Sc6SiC2I6 (C2/m)

Sc6SiC2I6 was derived from Y2CI2 (R-3m; itself a constructed crystal) by replacing 33.3% of the C by Si in an ordered pattern, then replacing Y by Sc.

r2SCAN+D3(BJ): meta-GGA DFT (VASP), gave the structure
HSE06+D3(BJ): hybrid DFT (VASP), at the r2SCAN+D3(BJ) geometry
rev-vdW-DF2: plane-wave DFT (VASP), relaxed for itself

Computing times, on virtual CPUs of a shared AMD EPYC server
Method | k-points | One run
r2SCAN+D3(BJ) (VASP) | 6×6×3 | 3.5 min on 16 CPUs
rev-vdW-DF2 (VASP) | 6×6×3 | 3.5 min on 16 CPUs
HSE06+D3(BJ) (VASP) | 3×3×2 | 17 min on 16 CPUs
One run is the wall time to compute the 15-atom cell from scratch, at fixed geometry with those k-points, plus any analysis of its bands, orbitals and charges, which differs between methods.

Spin-orbit coupling is left out of the properties listed below, though the crystal holds I. The formation energy's elemental references include diamond-cubic C and the I2 molecule.

{"space_group": "C2/m (No. 12)", "abc_angstrom": [6.518, 11.289, 10.324], "angles": [90, 102.14, 90], "sites": [["Si", "2a", 0, 0, 0], ["C", "4g", 0, 0.3333, 0], ["Sc", "8j", 0.3609, 0.3194, 0.124], ["Sc", "4i", 0.4023, 0, 0.1239], ["I", "4i", 0.2198, 0, 0.6769], ["I", "8j", 0.2715, 0.1638, 0.3234]]}

Method | Band gap (eV) | Formation energy (eV/atom) | Volume per atom (Å³) | Harmonic-mean hole mass (m_e)
r2SCAN+D3(BJ) | 0.37 | −1.268 | 24.76 | 0.42
HSE06+D3(BJ) | 0.76 | n/a | n/a | n/a
rev-vdW-DF2 | 0.05 | −1.169 | 24.51 | n/a

In r2SCAN+D3(BJ) the gap is indirect; the conduction edge is mainly Sc d.